Relaxed crystal structures

V8B8H (Pm), no spin, relaxed in r2SCAN:
{"group": "Pm", "cell": {"a": 5.668, "b": 5.958, "c": 4.317, "beta": 90.07}, "sites": [["V", "1a", 0.1728, 0, 0.113], ["V", "1b", 0.175, 0.5, 0.117], ["V", "1a", 0.6792, 0, 0.375], ["V", "1b", 0.6753, 0.5, 0.3768], ["V", "2c", 0.327, 0.2536, 0.6205], ["V", "2c", 0.8295, 0.2504, 0.8781], ["B", "1a", 0.03, 0, 0.6073], ["B", "1b", 0.0354, 0.5, 0.6045], ["B", "1a", 0.5391, 0, 0.8948], ["B", "1b", 0.5379, 0.5, 0.8882], ["B", "2c", 0.4696, 0.253, 0.1], ["B", "2c", 0.9675, 0.2505, 0.3898], ["H", "1a", 0.3741, 0, 0.4321]]}

ReB (Pnma), relaxed in r2SCAN:
{"group": "Pnma", "cell": {"a": 6.126, "b": 2.949, "c": 4.404}, "sites": [["Re", "4c", 0.1805, 0.25, 0.1088], ["B", "4c", 0.0291, 0.25, 0.6064]]}
